Relaxed point defects in ZnSeAlAs (Pmn21)

Each is one defect in a periodic cell, named by the atoms that it adds and removes. Nearby atoms may have rearranged, and its site needn't be the most stable one. Unless it was free, the lattice is the bulk crystal's, which may come from another functional.

Zn in place of one As atom (Al12As11Se12Zn13, charge +5), loosely relaxed in r2SCAN+rVV10:
48
Lattice="0 7.9793 -5.6581 0 7.9793 5.6581 11.985 0 0" pbc="T T T"
Zn 11.981 7.377 -5.144
Se 2.078 6.96 -4.161
Se 5.991 6.959 -4.158
Se 9.901 6.954 -4.16
Al 5.992 4.917 -2.852
Zn 5.993 9.025 -2.863
Al 2.037 4.942 -2.822
Al 9.953 4.937 -2.82
Zn 2.088 8.985 -2.756
Zn 9.903 8.98 -2.756
As 0.003 4.932 -1.541
As 7.981 4.921 -1.45
As 4.006 4.922 -1.447
Se 0.002 8.947 -1.411
Se 4.039 8.928 -1.357
Se 7.95 8.931 -1.359
As 4.022 12.962 -1.36
As 7.97 12.957 -1.358
Zn 0.014 6.843 -0.191
Zn 7.698 6.869 -0.156
Zn 4.288 6.866 -0.148
Al 4.046 2.982 -0.01
Al 7.937 2.982 -0.012
Al 4.053 10.927 -0.034
Al 7.933 10.926 -0.029
Zn 4.061 14.902 0.032
Zn 7.917 14.901 0.029
Al -0.001 3.191 0.072
Al 0 10.564 0.309
As 1.997 2.859 1.369
As 9.985 2.855 1.368
As 5.992 2.983 1.416
As 2.058 11.001 1.351
As 5.99 10.953 1.378
As 9.926 10.994 1.356
Se 2.027 6.974 1.459
Se 9.983 6.968 1.465
Se 5.997 6.976 1.55
Al 9.457 4.85 2.501
Al 2.538 4.852 2.496
Zn 0.014 7.271 2.667
Zn 5.987 9.078 2.822
Al 5.997 4.917 2.856
Zn 2.188 9.201 2.917
Zn 9.792 9.188 2.914
Se 4.064 8.932 4.339
Se 7.913 8.933 4.337
Se 11.982 8.971 4.334

Zn in place of one As atom (Al12As11Se12Zn13, charge -1), loosely relaxed in r2SCAN+rVV10:
48
Lattice="0 7.9793 -5.6581 0 7.9793 5.6581 11.985 0 0" pbc="T T T"
Se 1.825 6.973 -4.334
Se 9.922 6.989 -4.19
Se 5.908 7.012 -4.149
Al 9.993 4.939 -2.864
Al 1.946 4.983 -2.934
Zn 1.966 9.013 -2.902
Al 5.98 4.952 -2.831
Zn 10.006 9.046 -2.848
Zn 6.015 9.085 -2.799
As -0.001 4.991 -1.464
As 3.954 4.991 -1.505
As 8.008 4.986 -1.453
As 4.179 12.993 -1.459
Se 11.979 8.777 -1.381
Se 3.979 8.989 -1.402
Zn 0.406 12.876 -1.398
As 7.964 12.966 -1.362
Se 8.009 8.951 -1.328
Zn 11.604 14.88 -0.414
Al 11.734 10.881 -0.245
Al 4.024 3.012 -0.07
Zn 4.031 6.921 -0.054
Al 0.027 3.093 0.044
Al 3.935 11.03 -0.047
Al 7.904 10.983 0.034
Zn 3.901 14.884 0.009
Al 8.094 3.068 0.062
Zn 0.006 6.813 0.105
Zn 8.097 6.87 0.059
Zn 7.896 14.882 0.08
As 1.844 11.035 1.215
As 6.032 2.994 1.348
As 2.076 3 1.351
Se 2.084 7.024 1.437
Se 6.042 6.997 1.447
As 5.906 10.948 1.407
As 9.912 10.927 1.384
As 10.076 3.112 1.539
Se 10.042 6.898 1.63
Zn 1.964 9.135 2.748
Al 2.218 4.975 2.803
Al 6.099 4.958 2.778
Zn 9.961 9.035 2.847
Zn 6.022 9.039 2.869
Al 10.157 4.954 3.334
Se 3.976 8.96 4.248
Se 11.973 9.112 4.275
Se 8.003 8.98 4.378

Zn in place of one As atom (Al12As11Se12Zn13, charge -3), loosely relaxed in r2SCAN+rVV10:
48
Lattice="0 7.9793 -5.6581 0 7.9793 5.6581 11.985 0 0" pbc="T T T"
Se 5.995 6.981 -4.186
Se 2.044 7.036 -4.093
Se 9.954 7.034 -4.103
Al 1.995 4.946 -2.857
Al 9.992 4.946 -2.859
Al 5.993 4.947 -2.841
Zn 1.965 9.126 -2.79
Zn 5.995 9.08 -2.839
Zn 10.022 9.12 -2.794
As 0 4.998 -1.458
As 4.001 4.973 -1.461
As 7.985 4.975 -1.463
Zn 0.006 13.012 -1.474
As 3.976 12.952 -1.508
As 8.014 12.964 -1.504
Se 4.017 9.016 -1.36
Se 7.971 9.016 -1.356
Se 0.001 8.958 -1.315
Al 11.981 3.008 -0.052
Al 11.983 11.171 -0.103
Al 3.985 2.988 -0.038
Al 8.001 2.989 -0.04
Zn 0.002 6.906 0.014
Zn 3.988 6.92 -0.035
Zn 8.004 6.92 -0.033
Al 3.958 11.05 0.002
Al 8.023 11.056 0.001
Zn 0.012 14.695 0.034
Zn 3.955 14.81 0.017
Zn 8.033 14.816 0.022
As 2.011 3 1.33
As 5.993 2.996 1.343
As 9.969 3.003 1.335
Se 2.047 7.004 1.415
Se 5.995 6.964 1.441
Se 9.945 7.007 1.416
As 1.98 10.935 1.411
As 10.002 10.935 1.409
As 5.99 10.977 1.364
Zn 5.989 9.031 2.797
Al 5.997 4.935 2.855
Al 1.856 4.953 2.856
Al 10.136 4.956 2.859
Zn 1.968 9.023 2.854
Zn 10.01 9.024 2.855
Se 4.017 8.914 4.296
Se 7.962 8.913 4.294
Se 11.981 8.934 4.341

Zn in place of one As atom (Al12As11Se12Zn13, charge +4, atomic moments summing to 0.5 μB), loosely relaxed in r2SCAN+rVV10:
48
Lattice="0 7.9793 -5.6581 0 7.9793 5.6581 11.985 0 0" pbc="T T T"
Se 2.057 6.98 -4.172
Se 5.992 6.986 -4.176
Se 9.927 6.973 -4.173
Al 5.994 4.945 -2.863
Al 9.974 4.949 -2.823
Al 2.016 4.955 -2.825
Zn 2.064 9.029 -2.784
Zn 5.982 9.031 -2.837
Zn 9.915 9.019 -2.781
As 0.003 4.943 -1.504
As 4.003 4.959 -1.46
As 7.985 4.956 -1.461
Se 0 8.935 -1.412
Se 4.011 8.941 -1.352
Se 7.963 8.937 -1.353
As 4.016 12.983 -1.408
As 7.976 12.978 -1.407
Zn 0.02 6.858 -0.11
Zn 4.164 6.877 -0.08
Zn 7.821 6.874 -0.08
Al 4.048 10.967 -0.05
Al 4.03 3.018 -0.014
Al 7.949 3.013 -0.016
Al 11.979 3.074 0.004
Al 7.94 10.962 -0.049
Zn 4.043 14.908 0.016
Zn 7.938 14.906 0.013
Al 0.003 10.558 0.3
Zn -0.001 15.314 0.392
As 2.06 11.016 1.345
As 9.929 11.01 1.345
As 1.984 2.916 1.365
As 9.991 2.905 1.366
As 5.991 2.981 1.403
As 5.994 10.968 1.37
Se 1.987 7.03 1.461
Se 5.994 7.008 1.516
Se 10.019 7.016 1.45
Al 2.319 4.918 2.601
Al 9.671 4.913 2.597
Al 5.994 4.949 2.796
Zn 5.996 9.09 2.838
Zn 9.859 9.134 2.849
Zn 2.137 9.15 2.861
Zn 0.004 6.537 3.072
Se 0.003 8.939 4.221
Se 4.034 8.96 4.326
Se 7.961 8.956 4.319

Zn in place of one As atom (Al12As11Se12Zn13, charge -2, atomic moments summing to 0.5 μB), relaxed in r2SCAN+rVV10:
48
Lattice="0 7.9793 -5.6581 0 7.9793 5.6581 11.985 0 0" pbc="T T T"
Se 5.976 6.988 -4.19
Se 1.995 6.97 -4.15
Se 9.888 7.08 -4.052
Al 2.015 4.934 -2.832
Al 5.994 4.953 -2.846
Al 9.986 4.97 -2.842
Zn 1.969 9.039 -2.813
Zn 5.97 9.078 -2.834
Zn 10.023 9.189 -2.759
As 0.005 4.985 -1.456
As 7.981 4.975 -1.457
As 3.961 12.924 -1.5
As 8.024 12.999 -1.519
Zn 11.958 13.029 -1.503
As 4.012 4.986 -1.443
Se 7.961 9.028 -1.363
Se 0.027 9.029 -1.305
Se 3.994 8.977 -1.35
Al 4.007 2.979 -0.057
Al 11.974 2.976 -0.061
Zn 7.96 6.926 -0.05
Al 7.996 3.006 -0.021
Zn 0.024 6.927 -0.023
Zn 3.965 6.908 0.02
Al 4.008 11.015 0.004
Al 8.053 11.075 -0.025
Al 0.15 11.215 -0.02
Zn 3.956 14.804 0.006
Zn 8.004 14.856 0.005
Zn 11.826 14.634 0.136
As 2.018 2.904 1.291
As 9.98 3.053 1.349
Se 9.941 7.082 1.348
As 5.988 2.995 1.355
As 6.038 10.983 1.359
As 10.054 11.004 1.363
Se 2.003 6.931 1.471
Se 5.987 6.973 1.456
As 2.062 10.899 1.466
Al 1.87 4.795 2.819
Al 5.988 4.94 2.846
Al 10.099 5.094 2.761
Zn 6.019 9.043 2.799
Zn 10.023 9.082 2.813
Zn 1.964 8.96 2.888
Se 4.038 8.902 4.285
Se 11.952 8.872 4.343
Se 7.998 8.951 4.284

Al in place of one Se atom (Al13As12Se11Zn12, charge +3), relaxed in r2SCAN+rVV10:
48
Lattice="0 7.9793 -5.6581 0 7.9793 5.6581 11.985 0 0" pbc="T T T"
Se 2 6.939 -4.183
Se 9.972 6.941 -4.172
Se 5.993 6.946 -4.13
Zn 2.304 8.977 -2.959
Zn 9.689 8.98 -2.945
Al 2.029 4.901 -2.831
Al 5.992 4.893 -2.819
Al 9.948 4.9 -2.827
Zn 5.996 8.983 -2.774
Al 11.983 10.504 -2.548
As 11.982 4.978 -1.507
As 0.004 12.994 -1.473
As 3.989 4.93 -1.425
As 7.991 4.927 -1.418
As 4.033 12.95 -1.424
As 7.961 12.947 -1.427
Se 4.008 8.92 -1.298
Se 7.979 8.919 -1.295
Al 11.982 2.995 -0.12
Al 4.075 2.958 -0.023
Al 7.904 2.954 -0.022
Zn 4.032 6.828 0.025
Zn 7.955 6.827 0.027
Al 4.02 10.987 -0.002
Al 7.965 10.987 -0.002
Zn 4.04 14.842 0.044
Zn 7.944 14.84 0.039
Al 0 11.06 0.09
Zn 11.972 14.932 0.096
Zn 0.003 6.526 0.264
As 1.951 3.033 1.397
As 10.027 3.027 1.396
As 2.02 10.922 1.374
As 5.992 10.927 1.395
As 9.964 10.921 1.374
As 5.99 2.93 1.451
Se 2.019 7.019 1.467
Se 5.992 6.979 1.491
Se 9.971 7.021 1.465
Al 5.996 4.95 2.811
Al 2.077 5.044 2.857
Al 9.917 5.043 2.852
Zn 5.993 9.032 2.86
Zn 2.02 9.055 2.881
Zn 9.967 9.055 2.881
Se 0.001 8.916 4.298
Se 3.995 8.912 4.337
Se 7.99 8.91 4.334

Al in place of one Se atom (Al13As12Se11Zn12, charge +5), relaxed in r2SCAN+rVV10:
48
Lattice="0 7.9793 -5.6581 0 7.9793 5.6581 11.985 0 0" pbc="T T T"
Al 0.033 9.068 -4.362
Se 10.023 7.012 -4.21
Se 1.926 7.062 -4.19
Se 5.985 6.975 -4.076
Zn 9.479 9.036 -2.986
Zn 2.567 9.088 -2.995
Al 5.993 4.92 -2.766
Al 2.065 4.977 -2.767
Al 9.91 4.956 -2.772
Zn 6 9.028 -2.72
As 11.977 5.278 -1.538
As 11.983 12.795 -1.495
As 4.005 4.999 -1.36
As 7.983 4.982 -1.351
As 7.967 12.941 -1.39
As 4.011 12.952 -1.388
Se 7.971 8.937 -1.221
Se 4.035 8.955 -1.207
Al 11.976 3.302 -0.237
Zn 11.958 14.682 -0.121
Al 4.072 2.978 -0.012
Al 7.904 2.96 -0.005
Zn 4.109 14.88 0.012
Zn 7.876 14.866 0.023
Zn 7.955 6.844 0.119
Zn 4.032 6.854 0.119
Al 4.033 11.037 0.068
Al 7.954 11.021 0.058
Zn 11.984 6.623 0.407
Al 0.002 11.307 0.366
As 1.911 3.02 1.343
As 10.077 2.99 1.359
As 5.985 2.954 1.483
As 9.936 10.934 1.482
As 2.049 10.951 1.492
As 5.995 10.957 1.459
Se 2.031 7 1.576
Se 5.993 6.988 1.551
Se 9.953 6.989 1.58
Al 2.051 4.966 2.911
Al 5.99 4.957 2.858
Al 9.929 4.953 2.911
Zn 2.091 9.042 2.948
Zn 5.993 9.039 2.865
Zn 9.885 9.035 2.946
Se 4.035 8.936 4.359
Se 7.945 8.922 4.364
Se 11.981 9.011 4.391

Al in place of one Se atom (Al13As12Se11Zn12, charge -1), relaxed in r2SCAN+rVV10:
48
Lattice="0 7.9793 -5.6581 0 7.9793 5.6581 11.985 0 0" pbc="T T T"
Se 6.042 6.96 -4.252
Se 2.057 6.933 -4.249
Se 10.048 7.119 -4.047
Al 1.918 4.845 -2.98
Al 5.988 4.941 -2.879
Al 9.977 4.998 -2.873
Zn 6.096 9.032 -2.908
Zn 2.143 9.077 -2.837
Zn 10.203 9.67 -2.148
As 3.945 4.933 -1.586
As 11.967 4.842 -1.495
As 7.981 4.962 -1.472
As 4.001 12.881 -1.499
As 11.97 13.093 -1.517
Se 4.173 8.889 -1.41
As 7.992 12.942 -1.447
Al 0.401 8.723 -1.283
Se 7.991 8.977 -1.333
Al 11.689 11.051 -0.278
Al 4.015 3.01 -0.108
Zn 3.919 6.819 -0.065
Zn 11.833 6.788 -0.062
Al 3.934 10.906 -0.074
Zn 4.014 14.794 -0.053
Al 0.027 2.941 -0.028
Al 8.033 2.99 -0.024
Zn 7.944 6.873 -0.012
Al 7.877 10.992 0.019
Zn 8.14 14.851 0.051
Zn 11.955 14.89 0.078
As 1.812 10.821 1.159
As 2.063 2.957 1.298
As 6.01 2.976 1.313
As 10.025 2.957 1.403
Se 1.966 6.89 1.424
Se 5.932 6.937 1.432
As 5.889 10.929 1.39
As 9.889 11.01 1.372
Se 9.901 6.977 1.466
Zn 1.955 8.982 2.74
Al 2.001 4.891 2.776
Al 6.005 4.919 2.794
Al 9.969 4.974 2.776
Zn 5.974 8.993 2.825
Zn 9.997 9.069 2.797
Se 3.957 8.913 4.252
Se 7.998 8.929 4.284
Se 11.979 8.908 4.27

Al in place of one Se atom (Al13As12Se11Zn12, charge -3), relaxed in r2SCAN+rVV10:
48
Lattice="0 7.9793 -5.6581 0 7.9793 5.6581 11.985 0 0" pbc="T T T"
Se 2.043 6.991 -4.252
Se 9.938 6.997 -4.254
Se 5.992 7.024 -4.243
Al 5.994 5.009 -2.876
Al 1.992 5.01 -2.838
Al 10.001 5.017 -2.836
Zn 1.831 9.094 -2.762
Zn 5.987 9.081 -2.778
Zn 10.135 9.102 -2.772
As 4.018 5.047 -1.476
As 7.972 5.056 -1.476
As 4.013 12.883 -1.48
As 7.969 12.886 -1.478
As 0.007 5.011 -1.434
Se 4.016 8.957 -1.361
Se 7.961 8.978 -1.359
As 11.983 12.962 -1.446
Al 11.971 8.85 -1.35
Al 0.003 3.04 -0.066
Al 3.987 3.067 -0.062
Al 7.998 3.074 -0.064
Al 0.001 10.905 -0.073
Zn 3.973 6.927 0.031
Zn 8.021 6.94 0.029
Zn 0.002 6.988 0.047
Al 3.977 10.957 0.015
Al 8.01 10.968 0.023
Zn 3.976 14.807 -0.045
Zn 8.006 14.813 -0.049
Zn 11.982 14.851 -0.002
As 2.022 2.983 1.31
As 5.993 2.973 1.321
As 9.963 2.993 1.303
As 1.995 11.028 1.413
As 5.991 10.98 1.396
As 9.994 11.035 1.416
Se 5.996 6.993 1.496
Se 2.044 6.943 1.554
Se 9.95 6.945 1.558
Al 1.984 4.891 2.819
Al 5.993 4.911 2.783
Al 9.996 4.891 2.822
Zn 1.973 9.076 2.808
Zn 10.014 9.08 2.807
Zn 5.989 9.071 2.861
Se 0.001 8.945 4.307
Se 3.989 8.962 4.299
Se 7.995 8.969 4.296

Al in place of one Se atom (Al13As12Se11Zn12, charge +2, atomic moments summing to 0.4 μB), relaxed in r2SCAN+rVV10:
48
Lattice="0 7.9793 -5.6581 0 7.9793 5.6581 11.985 0 0" pbc="T T T"
Se 2.058 6.895 -4.251
Se 9.954 6.909 -4.224
Se 6.003 6.945 -4.128
Zn 2.223 8.886 -2.974
Zn 9.631 8.922 -3.017
Al 2.035 4.909 -2.839
Al 5.992 4.886 -2.806
Al 9.948 4.915 -2.814
Zn 5.962 8.998 -2.778
Al 11.976 9.971 -2.344
As 0.005 5.016 -1.496
As 4.036 12.938 -1.455
As 7.967 12.943 -1.452
As 0.01 13.098 -1.451
As 3.99 4.938 -1.416
As 7.993 4.935 -1.396
Se 3.973 8.931 -1.318
Se 7.964 8.929 -1.309
Al 0.026 3.048 -0.062
Al 4.029 2.97 0.012
Al 7.965 2.958 0.021
Zn 4.024 6.856 0.015
Zn 7.964 6.851 0.035
Al 3.992 10.997 -0.002
Al 7.974 11.002 0.001
Al 11.957 11.132 0.014
Zn 4.088 14.839 -0.01
Zn 7.925 14.841 -0.001
Zn 0.012 14.964 0.065
Zn 0.018 6.592 0.249
As 5.996 2.926 1.425
As 1.962 3.027 1.442
As 10.062 3.029 1.446
As 1.983 10.946 1.36
As 5.985 10.928 1.387
As 9.968 10.959 1.38
Se 2.029 7.036 1.479
Se 5.989 6.976 1.489
Se 9.979 7.038 1.472
Al 6 4.93 2.795
Al 2.036 5.036 2.869
Al 9.969 5.046 2.876
Zn 5.996 9.034 2.861
Zn 2.002 9.087 2.875
Zn 9.999 9.086 2.88
Se 3.994 8.939 4.326
Se 8.003 8.935 4.326
Se 0.009 8.988 4.325

Al in place of one Se atom (Al13As12Se11Zn12, charge +4, atomic moments summing to 0.4 μB), relaxed in r2SCAN+rVV10:
48
Lattice="0 7.9793 -5.6581 0 7.9793 5.6581 11.985 0 0" pbc="T T T"
Se 2.011 6.92 -4.18
Se 9.961 6.914 -4.178
Se 5.988 6.937 -4.117
Zn 2.363 8.962 -2.99
Zn 9.622 8.96 -2.989
Al 2.048 4.894 -2.811
Al 5.993 4.878 -2.824
Al 9.936 4.889 -2.808
Zn 5.988 8.967 -2.762
Al 11.984 10.754 -2.687
As -0.001 4.975 -1.512
As 0.004 13.004 -1.492
As 4.002 4.926 -1.408
As 7.981 4.926 -1.405
As 4.045 12.944 -1.416
As 7.947 12.941 -1.418
Se 4.005 8.909 -1.29
Se 7.975 8.905 -1.294
Al 0 2.981 -0.15
Al 4.121 2.939 -0.049
Al 7.862 2.936 -0.048
Zn 4.038 6.822 0.032
Zn 7.951 6.822 0.033
Al 4.036 10.979 -0.008
Al 7.95 10.975 -0.011
Zn 4.052 14.837 0.046
Zn 7.923 14.833 0.046
Zn 11.976 14.973 0.146
Al 0.001 11.228 0.234
Zn 0.008 6.508 0.269
As 1.959 3.022 1.389
As 10.024 3.016 1.389
As 2.049 10.911 1.389
As 5.993 10.909 1.403
As 9.935 10.908 1.388
As 5.991 2.915 1.468
Se 2.021 7.02 1.462
Se 5.994 6.97 1.489
Se 9.973 7.018 1.457
Al 5.996 4.947 2.805
Al 2.122 5.058 2.847
Al 9.87 5.058 2.844
Zn 2.022 9.039 2.889
Zn 5.993 9.012 2.859
Zn 9.963 9.036 2.886
Se -0.001 8.893 4.289
Se 3.996 8.895 4.332
Se 7.989 8.893 4.333

Al in place of one Se atom (Al13As12Se11Zn12, charge -2, atomic moments summing to 0.4 μB), relaxed in r2SCAN+rVV10:
48
Lattice="0 7.9793 -5.6581 0 7.9793 5.6581 11.985 0 0" pbc="T T T"
Se 2.049 6.906 -4.308
Se 5.997 7.015 -4.215
Se 9.965 7.042 -4.204
Al 1.985 4.951 -2.858
Al 5.978 4.984 -2.871
Zn 1.82 8.937 -2.925
Al 9.988 5.05 -2.801
Zn 6.01 9.074 -2.765
Zn 10.2 9.229 -2.84
As 3.995 5.016 -1.472
As 7.953 5.061 -1.461
As 4.023 12.874 -1.468
As 7.982 12.934 -1.463
As 0.016 5.041 -1.433
Se 3.975 8.935 -1.397
Se 8.034 8.999 -1.376
As 11.961 12.945 -1.443
Al 0.046 8.851 -1.331
Al 0.014 3.057 -0.069
Al 7.973 3.07 -0.064
Zn 4.028 14.814 -0.061
Al 3.989 3.045 -0.039
Zn 3.983 6.916 0.018
Zn 8.024 6.959 0.027
Al 3.952 10.931 -0.002
Al 11.85 10.929 -0.017
Al 7.978 10.992 0.011
Zn 8.013 14.852 -0.009
Zn 11.958 14.851 -0.013
Zn 0.133 6.979 0.1
As 2.008 2.956 1.333
As 5.994 2.973 1.346
As 9.965 3.072 1.273
As 1.946 10.972 1.372
As 5.961 10.965 1.383
Se 6.003 6.989 1.482
Se 9.991 6.993 1.515
As 9.921 11.06 1.464
Se 2.087 6.914 1.601
Al 6.002 4.922 2.793
Al 9.988 4.954 2.809
Zn 1.974 9.065 2.825
Zn 5.988 9.059 2.848
Zn 9.99 9.082 2.823
Al 1.989 4.856 2.857
Se 3.992 8.959 4.299
Se 7.983 8.972 4.301
Se 11.972 8.957 4.306

Al in place of one Zn atom (Al13As12Se12Zn11, charge +1), relaxed in r2SCAN+rVV10:
48
Lattice="0 7.9793 -5.6581 0 7.9793 5.6581 11.985 0 0" pbc="T T T"
Se 1.999 6.993 -4.196
Se 5.991 6.998 -4.181
Se 9.983 6.993 -4.196
Al 2.019 4.972 -2.85
Al 5.991 4.956 -2.854
Al 9.964 4.972 -2.849
Zn 2.035 9.035 -2.822
Zn 9.948 9.035 -2.822
Zn 5.99 9.061 -2.819
As 3.997 4.979 -1.457
As 7.984 4.979 -1.457
As 3.996 12.978 -1.476
As 7.986 12.978 -1.476
As 11.983 12.959 -1.463
As -0.001 5 -1.444
Se -0.001 8.939 -1.33
Se 3.997 8.966 -1.344
Se 7.984 8.964 -1.346
Al 3.997 3.009 -0.023
Al 7.984 3.01 -0.023
Al 11.983 3.003 0.009
Al 0 6.925 0.028
Zn 4.032 6.891 -0.018
Zn 7.954 6.89 -0.016
Al 3.996 11.022 -0.024
Al 7.987 11.02 -0.025
Al 11.983 11.028 0.018
Zn 4.01 14.871 0.006
Zn 7.973 14.87 0.006
Zn 11.983 14.865 0.01
As 1.998 2.97 1.376
As 5.99 2.979 1.364
As 9.982 2.969 1.375
Se 1.971 6.991 1.448
Se 10.013 6.991 1.45
As 1.999 10.98 1.378
As 5.992 10.981 1.36
As 9.981 10.98 1.379
Se 5.992 7.002 1.477
Al 1.993 4.92 2.818
Al 5.991 4.947 2.793
Al 9.989 4.919 2.818
Zn 5.989 9.08 2.829
Zn 1.99 9.09 2.854
Zn 9.987 9.091 2.857
Se 3.99 8.952 4.289
Se 7.987 8.952 4.29
Se 11.982 8.961 4.303

Se in place of one As atom (Al24As23Se25Zn24, charge +1), relaxed in r2SCAN+rVV10:
96
Lattice="0 7.9793 -11.3162 0 -7.9793 -11.3162 -11.985 7.9793 0" pbc="T T T"
Se -9.989 6.997 -21.155
Zn -2.016 1.072 -19.798
Al -9.98 4.956 -19.82
Al -5.991 4.961 -19.833
As -7.98 4.988 -18.436
As -3.992 4.993 -18.42
Se -4 0.982 -18.331
Se -0.004 0.996 -18.342
Zn -3.999 -1.087 -16.962
Al -7.987 3.028 -16.995
Al -4.007 3.013 -16.997
Zn -11.983 6.887 -16.963
Zn -7.987 6.892 -16.965
Al -0.001 2.957 -16.944
As -9.987 2.997 -15.614
As -5.993 2.995 -15.605
As -2.006 3.004 -15.611
As -9.98 10.984 -15.611
Se -5.996 -0.982 -15.497
Se -1.998 -0.98 -15.506
Se -9.985 6.999 -15.506
Se -5.991 6.997 -15.497
Al -1.999 -3.022 -14.17
Al -9.988 4.958 -14.17
Al -5.993 4.957 -14.162
Zn -9.983 1.1 -14.137
Zn -5.993 1.087 -14.135
Zn -1.998 1.084 -14.137
Al -1.996 4.955 -14.149
Zn -9.983 9.062 -14.139
Zn -5.991 9.066 -14.134
As -3.991 -2.991 -12.781
As -0.001 -2.992 -12.787
As -7.995 4.988 -12.781
As -3.996 4.99 -12.777
As 0 4.989 -12.773
Se -11.984 0.981 -12.677
Se -7.993 0.983 -12.668
Se -3.992 0.989 -12.67
Se -11.984 8.974 -12.678
Se -7.992 8.969 -12.67
Se -3.991 8.961 -12.668
Al -0.001 -4.953 -11.356
Al -3.996 -4.952 -11.341
Zn -7.992 -1.085 -11.304
Zn -3.991 -1.084 -11.313
Zn 0 -1.081 -11.335
Al -7.991 3.028 -11.34
Al -3.999 3.029 -11.333
Al -0.001 3.026 -11.33
Zn -7.995 6.895 -11.315
Zn -3.997 6.893 -11.302
Zn 0.001 6.898 -11.303
Al -7.987 11.009 -11.334
As -6.001 2.994 -9.951
As -2.001 2.996 -9.95
As -9.985 10.977 -9.951
As -5.986 10.975 -9.951
As -1.985 -4.995 -9.948
As -10.002 2.984 -9.946
Se -5.984 -0.979 -9.848
Se -1.976 -0.983 -9.83
Se -10.008 6.995 -9.83
Se -6.004 7.001 -9.847
Se -1.998 6.993 -9.841
Al -2.067 -3.028 -8.552
Al -9.92 4.951 -8.552
Zn -9.974 1.075 -8.475
Zn -5.995 1.086 -8.485
Zn -2.013 1.099 -8.475
Al -5.995 4.96 -8.517
Al -2.006 4.954 -8.503
Zn -9.97 9.079 -8.481
Zn -5.994 9.067 -8.486
Se -0.001 -2.991 -7.12
As -7.994 4.993 -7.105
As -4.006 4.989 -7.119
As -0.001 4.988 -7.128
Se -7.988 0.983 -7.013
Se -4.001 0.987 -7.015
Se -11.983 8.962 -7.029
Se -7.987 8.967 -7.016
Al -7.979 3.015 -5.681
Al -4 3.028 -5.678
Al -0.001 3.036 -5.672
Zn -7.978 6.914 -5.65
Zn -4.007 -1.066 -5.647
Zn -11.983 7.009 -5.577
As -5.993 2.995 -4.288
As -2 2.996 -4.298
Se -2.001 -0.991 -4.188
Se -9.982 6.989 -4.188
Zn -2 1.099 -2.819
Al -9.99 4.955 -2.833
Al -5.994 4.957 -2.847
As -7.99 4.991 -1.462

As in place of one Se atom (Al24As25Se23Zn24, charge -1), relaxed in r2SCAN+rVV10:
96
Lattice="0 7.9793 -11.3162 0 -7.9793 -11.3162 -11.985 7.9793 0" pbc="T T T"
Se -9.974 6.997 -21.162
Al -10.002 4.967 -19.821
Al -5.993 4.952 -19.813
Zn -1.91 1.091 -19.731
As -7.996 4.988 -18.435
As -3.992 4.978 -18.432
Se -4.011 0.988 -18.337
As -0.004 0.973 -18.324
Zn -3.981 -1.071 -16.97
Zn 0 -1.002 -17.019
Al -7.996 3.027 -16.991
Al -3.987 3.01 -16.988
Al 0 2.967 -17.018
Zn -8.003 6.906 -16.969
As -9.99 2.994 -15.601
As -5.995 2.995 -15.61
As -1.997 3.007 -15.597
As -9.988 10.988 -15.599
Se -5.994 -0.987 -15.507
Se -1.998 -1 -15.491
Se -9.987 6.979 -15.492
Se -5.991 6.993 -15.505
Al -2.001 -3.019 -14.157
Zn -2.002 1.082 -14.154
Al -9.985 4.959 -14.157
Al -5.991 4.954 -14.167
Al -2.002 4.951 -14.157
Zn -9.979 9.063 -14.157
Zn -9.986 1.088 -14.129
Zn -5.995 1.084 -14.142
Zn -5.993 9.065 -14.142
As -4.003 -2.998 -12.777
As 0 -2.999 -12.773
As -7.982 4.979 -12.777
As -4.001 4.985 -12.774
As 0 4.989 -12.773
Se 0 -6.998 -12.663
Se -7.984 0.985 -12.665
Se -3.998 0.984 -12.67
Se -11.983 8.965 -12.679
Se -7.988 8.964 -12.669
Se -4.003 8.963 -12.665
Al -3.992 -4.951 -11.327
Al 0 -4.954 -11.315
Zn -7.994 -1.092 -11.301
Zn -3.996 -1.089 -11.307
Al -7.993 3.027 -11.325
Al -3.993 3.024 -11.331
Al 0 3.023 -11.337
Zn -11.982 6.896 -11.313
Zn -7.99 6.889 -11.31
Zn -3.993 6.886 -11.298
Zn -0.002 6.889 -11.285
Al -7.992 11.004 -11.331
As -2.008 -4.999 -9.946
As -9.978 2.977 -9.945
As -5.988 2.991 -9.945
As -1.995 2.998 -9.947
As -9.99 10.976 -9.946
As -5.996 10.972 -9.946
Se -5.99 -0.986 -9.835
Se -1.997 -0.987 -9.843
Se -9.985 6.991 -9.842
Se -5.998 6.993 -9.836
Se -2.013 6.997 -9.844
Al -1.988 -3.038 -8.505
Zn -5.992 1.086 -8.467
Zn -1.992 1.087 -8.481
Al -9.997 4.939 -8.505
Al -5.992 4.952 -8.497
Al -1.983 4.967 -8.504
Zn -9.991 9.065 -8.481
Zn -5.995 9.066 -8.47
Zn -10.083 1.088 -8.413
As 0 -2.997 -7.108
As -7.993 4.977 -7.117
As -3.989 4.989 -7.119
As 0 4.987 -7.101
Se -7.977 0.985 -7.021
Se -3.983 0.985 -7.009
Se 0.001 0.984 -7.008
Se -8.002 8.964 -7.01
Zn 0.001 -1.09 -5.657
Al -7.998 3.009 -5.673
Al -3.99 3.028 -5.675
Al 0 3.029 -5.681
Zn -7.997 6.887 -5.651
Zn -3.989 -1.091 -5.648
As -5.99 2.995 -4.294
As -1.995 2.995 -4.285
Se -1.994 -0.981 -4.176
Se -9.991 6.997 -4.177
Al -5.993 4.955 -2.851
Zn -1.999 1.09 -2.811
Al -9.983 4.951 -2.841
As -7.984 4.984 -1.459
